Relaxed surfaces of TaSc7Ti2N10 (C2/m)

Miller indices refer to the conventional cell with roughly a = 10.3 Å, b = 3.1 Å, c = 15.3 Å, beta = 119.5°. A slab's termination, or an adsorbate's site, needn't be the most stable one. Unless it was free, the lattice is the bulk crystal's, which may come from another functional.

A (31-4) slab (50 N, 35 Sc, 5 Ta and 10 Ti atoms), relaxed in r2SCAN:
100
Lattice="6.9928 0 0 -0.0031 13.9571 0 0 0 23.8566" pbc="T T F"
Sc 0.014 0.028 7.509
N 2.143 0.619 7.472
Sc 4.23 1.463 7.545
N 6.306 2.188 7.52
N 2.056 7.632 7.511
Sc 4.25 8.319 7.54
N 6.323 8.977 7.499
Sc 1.406 9.703 7.498
N 3.486 10.557 7.48
N 0.763 11.884 7.484
N 4.842 13.24 7.47
Sc 1.397 2.848 7.57
N 3.586 3.539 7.583
N 0.627 4.93 7.56
Sc 2.827 5.583 7.594
N 4.984 6.228 7.592
Sc 5.63 11.165 7.551
Ti 6.986 6.913 7.727
Ta 2.809 12.563 7.671
Ti 5.602 4.23 7.752
Sc 2.135 0.765 9.748
N 4.219 1.461 9.69
N 1.48 2.825 9.714
N 5.572 4.218 9.689
N 2.868 5.557 9.742
N 6.985 6.953 9.667
Sc 2.134 7.661 9.738
N 4.231 8.311 9.68
Sc 6.32 9.061 9.725
N 1.413 9.821 9.672
Sc 3.549 10.427 9.742
N 5.644 11.174 9.72
Ta 0.724 11.863 9.708
N 2.815 12.565 9.667
Sc 4.923 13.286 9.72
N 0.042 13.917 9.661
Sc 6.34 2.104 9.759
Ti 3.492 3.501 9.792
Sc 0.77 4.878 9.798
Ti 4.864 6.272 9.783
Sc 0.05 0.034 11.934
N 2.134 0.751 11.926
Sc 4.248 1.415 11.931
N 3.5 3.517 11.873
Sc 5.634 4.188 11.928
Ti 2.836 5.571 11.902
N 4.893 6.257 11.891
Sc 0.027 6.96 11.926
N 2.141 7.624 11.93
Sc 4.224 8.341 11.923
N 6.316 9.112 11.927
N 3.577 10.484 11.943
Ta 5.632 11.166 11.928
N 0.694 11.848 11.914
Sc 2.803 12.575 11.892
N 4.948 13.22 11.929
N 6.374 2.118 11.965
Ti 1.439 2.804 11.955
N 0.775 4.858 11.984
Sc 1.469 9.757 11.965
Sc 2.141 0.714 14.119
Ti 6.403 2.103 14.074
N 1.407 2.818 14.115
Sc 3.505 3.497 14.058
Ti 0.783 4.874 14.065
N 2.795 5.55 14.143
Sc 4.927 6.272 14.098
Sc 2.139 7.61 14.108
Sc 6.341 9.047 14.137
Ta 3.547 10.469 14.149
N 5.62 11.159 14.136
Sc 0.723 11.905 14.115
Sc 4.944 13.272 14.131
N 0.043 0.064 14.177
N 4.283 1.422 14.189
N 5.695 4.157 14.167
N 0.055 6.914 14.167
N 4.229 8.415 14.195
N 1.456 9.768 14.189
N 2.858 12.511 14.184
Ti 4.282 1.463 16.129
Ti 5.665 4.145 16.104
Ta 1.462 9.77 16.185
Sc 0.025 0.056 16.317
N 2.219 0.743 16.345
N 6.283 2.147 16.265
Sc 1.447 2.793 16.263
N 3.647 3.445 16.296
N 0.689 4.836 16.274
Sc 2.878 5.527 16.287
N 4.961 6.187 16.336
Sc 0.045 6.912 16.312
Sc 4.261 8.347 16.348
Sc 5.634 11.167 16.305
N 2.132 7.756 16.384
N 6.422 9.092 16.386
N 3.509 10.449 16.373
N 0.786 11.775 16.377
Sc 2.866 12.629 16.358
N 4.942 13.356 16.357

A (102) slab (50 N, 35 Sc, 5 Ta and 10 Ti atoms), relaxed in r2SCAN:
100
Lattice="3.1196 0 0 0 31.332 0 0 0 23.8654" pbc="T T F"
N 0 3.256 7.401
N 0 6.204 7.429
N 0 28.135 7.444
N 0 0.009 7.484
Sc 1.56 1.596 7.461
Sc 1.56 7.917 7.521
N 0 9.444 7.489
N 0 24.888 7.548
Sc 1.56 26.526 7.541
Sc 1.56 29.697 7.455
Ta 1.56 4.737 7.638
Sc 1.56 11.051 7.571
N 0 12.621 7.606
Sc 1.56 14.167 7.638
N 0 15.815 7.616
Sc 1.56 20.326 7.642
N 0 21.95 7.601
N 0 18.717 7.681
Ti 1.56 17.256 7.818
Ti 1.56 23.424 7.754
N 1.56 1.532 9.606
N 1.56 4.73 9.583
N 1.56 29.799 9.613
Ta 0 0.004 9.654
Sc 0 3.082 9.714
Sc 0 6.387 9.748
N 1.56 7.887 9.688
Sc 0 9.469 9.737
N 1.56 11.073 9.708
N 1.56 23.452 9.7
N 1.56 26.607 9.725
Sc 0 28.189 9.672
Ti 0 12.578 9.786
N 1.56 14.06 9.788
Sc 0 15.629 9.83
N 1.56 17.265 9.759
Ti 0 18.794 9.844
N 1.56 20.272 9.767
Sc 0 21.85 9.829
Sc 0 25.045 9.763
N 0 31.327 11.803
Sc 1.56 1.596 11.872
N 0 3.161 11.91
Sc 1.56 4.738 11.893
N 0 6.352 11.878
Ti 1.56 7.872 11.93
Sc 1.56 10.962 11.933
N 0 12.559 11.902
Ti 1.56 14.051 11.935
Ta 1.56 26.628 11.933
N 0 28.162 11.896
Sc 1.56 29.744 11.877
N 0 9.365 11.963
N 0 15.572 11.988
Sc 1.56 17.186 11.972
N 0 18.763 11.956
Sc 1.56 20.328 11.994
Sc 1.56 23.512 11.988
N 0 25.093 11.97
N 0 21.928 12.062
Sc 0 0.074 14.036
Ti 0 3.129 14.021
Sc 0 6.295 14.035
N 1.56 1.651 14.098
N 1.56 4.658 14.107
N 1.56 7.864 14.078
Ti 0 9.346 14.079
Sc 0 12.455 14.128
Sc 0 15.537 14.117
N 1.56 26.649 14.141
Sc 0 28.211 14.103
N 1.56 10.851 14.158
N 1.56 14.036 14.178
Sc 0 18.842 14.151
Ta 0 21.919 14.212
Sc 0 25.067 14.193
N 1.56 29.804 14.166
N 1.56 17.194 14.282
N 1.56 20.391 14.26
N 1.56 23.456 14.252
Ti 1.56 4.668 16.048
Ti 1.56 29.832 16.111
Sc 1.56 1.598 16.223
N 0 3.207 16.185
N 0 6.108 16.249
Sc 1.56 7.756 16.227
Ta 1.56 17.187 16.227
N 0 9.303 16.259
Sc 1.56 10.873 16.294
Sc 1.56 14.007 16.344
Sc 1.56 26.73 16.325
N 0 28.368 16.318
N 0 31.305 16.265
N 0 12.479 16.377
N 0 15.72 16.437
Sc 1.56 20.328 16.404
N 0 21.915 16.381
Sc 1.56 23.558 16.41
N 0 25.121 16.421
N 0 18.668 16.465
